Relaxed surfaces of PdPt4S5 (Cccm)

Miller indices refer to the conventional cell with roughly a = 4.9 Å, b = 24.7 Å, c = 6.1 Å. A slab's termination, or an adsorbate's site, needn't be the most stable one. Unless it was free, the lattice is the bulk crystal's, which may come from another functional.

A (151) slab (8 Pd, 32 Pt and 40 S atoms), relaxed in r2SCAN:
80
Lattice="7.8664 0 0 -0.1173 15.6652 0 0 0 24.92" pbc="T T F"
S 6.492 0.639 7.218
S 0.171 3.806 7.22
S 1.73 6.927 7.243
S 4.822 13.18 7.245
S 3.282 10.052 7.251
Pd 4.603 1.598 7.964
Pt 6.167 4.744 8.014
Pt 7.713 7.861 8.023
Pt 1.396 10.988 8.024
Pt 2.925 14.096 8.016
Pd 0.536 1.658 8.076
Pt 2.106 4.785 8.053
Pt 3.664 7.914 8.065
Pt 5.211 11.046 8.071
Pt 6.76 14.18 8.056
S 2.584 2.6 8.67
S 4.138 5.726 8.684
S 5.692 8.859 8.695
S 7.241 11.994 8.689
S 0.919 15.123 8.667
S 5.02 1.398 10.172
S 6.562 4.53 10.195
S 0.244 7.663 10.203
S 1.801 10.793 10.205
S 3.352 13.911 10.189
Pt 7.01 2.363 10.842
Pt 0.699 5.487 10.829
Pt 2.249 8.619 10.84
Pt 3.81 11.743 10.824
Pd 5.371 14.873 10.801
Pt 3.069 2.374 10.933
Pt 4.611 5.5 10.95
Pd 1.389 14.898 10.938
Pt 6.156 8.627 10.963
Pt 7.711 11.754 10.956
S 7.405 0.223 11.665
S 1.095 3.343 11.655
S 2.639 6.474 11.668
S 4.188 9.606 11.684
S 5.743 12.735 11.666
S 3.444 2.184 13.236
S 4.993 5.316 13.252
S 6.537 8.447 13.265
S 0.227 11.567 13.255
S 1.771 14.72 13.254
Pt 7.788 0.036 13.964
Pt 1.475 3.163 13.957
Pt 3.021 6.29 13.97
Pt 4.563 9.416 13.987
Pd 6.125 12.557 13.982
Pt 3.822 0.047 14.096
Pt 5.383 3.171 14.079
Pt 6.933 6.303 14.091
Pt 0.622 9.427 14.077
Pd 2.144 12.582 14.119
S 5.831 0.997 14.715
S 7.388 4.127 14.717
S 1.07 7.26 14.725
S 2.612 10.392 14.748
S 4.163 13.544 14.731
S 1.94 2.931 16.225
S 3.494 6.064 16.236
S 0.273 15.461 16.231
S 5.048 9.19 16.25
S 6.595 12.332 16.253
Pt 2.421 0.744 16.849
Pd 7.096 10.132 16.844
Pt 6.235 0.802 16.896
Pt 3.968 3.876 16.855
Pt 7.785 3.929 16.897
Pt 1.465 7.046 16.906
Pt 5.525 7.005 16.867
Pt 0.755 13.275 16.864
Pt 4.59 13.36 16.904
Pd 3.029 10.192 16.956
S 4.35 1.738 17.669
S 5.902 4.863 17.677
S 7.461 7.984 17.7
S 1.14 11.151 17.701
S 2.693 14.275 17.675

A (131) slab (6 Pd, 24 Pt and 30 S atoms), relaxed in r2SCAN:
60
Lattice="7.8664 0 0 -3.2169 13.649 0 0 0 25.0775" pbc="T T F"
S 3.345 0.656 7.281
Pt 1.346 1.514 7.89
S -1.344 11.266 7.9
Pt 5.274 1.748 8.032
S -0.588 2.794 8.223
Pt 4.707 12.466 8.444
Pt 0.616 12.358 8.462
S 4.965 8.15 8.572
S 2.622 13.423 8.896
Pd 3.056 9.193 9.128
S 3.41 5.121 9.234
Pd -0.992 9.335 9.189
S 1.061 10.367 9.57
Pt 5.362 6.243 9.816
Pt 1.517 6.134 9.898
S 1.874 2.052 9.979
S -0.497 7.308 10.256
Pt 3.884 3.143 10.358
Pt -0.073 3.169 10.465
S -2.847 12.638 10.657
S 5.809 4.28 10.967
Pt 2.346 0.086 11.107
Pt 6.267 0.081 11.155
S 3.479 9.576 11.312
S 4.306 1.22 11.637
Pt -2.393 10.661 11.763
Pt 1.54 10.704 11.822
S 1.893 6.519 12.058
S -0.436 11.792 12.331
Pd -0.059 7.636 12.539
Pd 3.875 7.636 12.539
S 0.318 3.481 12.746
S -2.01 8.754 13.019
Pt 2.275 4.612 13.314
Pt 6.209 4.569 13.255
S 6.66 0.403 13.441
S 4.27 5.697 13.766
Pt 4.699 1.543 13.922
Pt 0.754 1.537 13.971
S 1.94 10.993 14.11
S 2.729 2.635 14.421
Pt -0.044 12.104 14.613
Pt 3.865 12.129 14.72
S 0.379 7.965 14.822
S -1.991 13.221 15.099
Pt -1.634 9.139 15.179
Pt 2.387 9.029 15.262
S 6.688 4.906 15.508
S 4.339 10.152 15.844
Pd 0.875 5.938 15.889
Pd 4.693 6.079 15.95
S 5.127 1.849 16.182
S 2.784 7.123 16.506
Pt 3.042 2.806 16.633
Pt 7.133 2.915 16.616
S 0.471 12.479 16.854
Pt 2.475 13.525 17.045
Pt 1.754 0.11 17.187
S 1.227 4.007 17.177
S 7.621 0.968 17.796

A (101) slab (12 Pd, 48 Pt and 60 S atoms), relaxed in r2SCAN:
120
Lattice="7.8664 0 0 0 24.7428 0 0 0 23.8986" pbc="T T F"
S 0.275 2.54 7.191
S 4.207 4.859 7.171
S 0.274 7.513 7.171
S 4.208 9.832 7.191
S 0.264 12.438 7.203
S 4.197 14.758 7.192
S 0.23 17.387 7.198
S 4.164 19.727 7.198
S 0.264 22.356 7.192
S 4.197 24.676 7.203
Pt 6.13 3.559 7.462
Pt 2.213 3.837 7.462
Pt 6.146 8.535 7.462
Pt 2.197 8.813 7.462
Pt 6.119 13.447 7.479
Pt 2.184 13.75 7.479
Pd 6.043 18.338 7.484
Pd 2.11 18.776 7.484
Pt 6.118 23.364 7.479
Pt 2.186 23.667 7.479
Pt 0.804 1.179 9.011
Pt 4.735 1.303 9.013
Pd 0.816 6.129 8.986
Pd 4.749 6.242 8.986
Pt 0.802 11.069 9.013
Pt 4.737 11.193 9.011
Pt 0.791 16.017 8.988
Pt 4.722 16.118 9.007
Pt 0.789 20.996 9.007
Pt 4.725 21.097 8.988
S 6.655 0.04 9.102
S 2.723 2.442 9.114
S 6.668 4.968 9.089
S 2.735 7.403 9.089
S 6.656 9.93 9.114
S 2.722 12.331 9.102
S 6.651 14.878 9.095
S 2.716 17.279 9.066
S 6.649 19.835 9.066
S 2.718 22.237 9.095
S 5.132 2.491 10.996
Pt 3.122 3.652 11.042
Pt 7.071 3.764 11.021
S 1.2 4.947 10.994
S 5.133 7.424 10.994
Pt 3.138 8.608 11.021
Pt 7.055 8.72 11.042
S 1.199 9.88 10.996
S 5.123 12.381 10.996
Pt 3.117 13.553 11.029
Pt 7.054 13.667 11.026
S 1.19 14.844 10.982
S 5.121 17.321 10.98
Pd 3.112 18.488 11.022
Pd 7.045 18.627 11.022
S 1.188 19.794 10.98
S 5.123 22.271 10.982
Pt 3.12 23.447 11.026
Pt 7.05 23.562 11.029
S 1.19 24.733 10.996
S 3.577 0.01 12.902
Pt 5.583 1.181 12.869
Pt 1.646 1.296 12.873
S 7.51 2.472 12.917
S 3.579 4.949 12.918
Pd 5.588 6.116 12.877
Pd 1.655 6.255 12.877
S 7.512 7.422 12.918
S 3.577 9.899 12.917
Pt 5.58 11.075 12.873
Pt 1.65 11.19 12.869
S 7.51 12.361 12.902
S 3.568 14.862 12.902
Pt 5.578 16.023 12.857
Pt 1.629 16.135 12.877
S 7.5 17.319 12.904
S 3.567 19.795 12.904
Pt 5.562 20.979 12.877
Pt 1.645 21.091 12.857
S 7.501 22.252 12.902
S 2.049 2.506 14.804
S 5.984 4.908 14.832
S 2.051 7.464 14.832
S 5.982 9.865 14.804
S 2.045 12.412 14.797
S 5.977 14.813 14.785
S 2.032 17.339 14.81
S 5.965 19.775 14.81
S 2.044 22.301 14.785
S 5.978 24.703 14.797
Pt 0.042 3.645 14.91
Pt 3.978 3.747 14.892
Pt 0.045 8.625 14.892
Pt 3.975 8.726 14.91
Pt 0.03 13.55 14.888
Pt 3.965 13.674 14.885
Pd 0.018 18.501 14.913
Pd 3.951 18.614 14.913
Pt 0.032 23.44 14.885
Pt 3.963 23.564 14.888
Pt 2.581 1.075 16.419
Pt 6.516 1.379 16.42
Pd 2.657 5.967 16.415
Pd 6.59 6.404 16.415
Pt 2.582 10.993 16.42
Pt 6.514 11.296 16.419
Pt 2.57 15.93 16.436
Pt 6.487 16.208 16.437
Pt 2.553 20.906 16.437
Pt 6.503 21.184 16.436
S 0.57 0.067 16.696
S 4.503 2.387 16.707
S 0.603 5.016 16.7
S 4.536 7.355 16.7
S 0.57 9.985 16.707
S 4.503 12.304 16.696
S 0.559 14.911 16.708
S 4.493 17.23 16.728
S 0.56 19.884 16.728
S 4.492 22.203 16.708
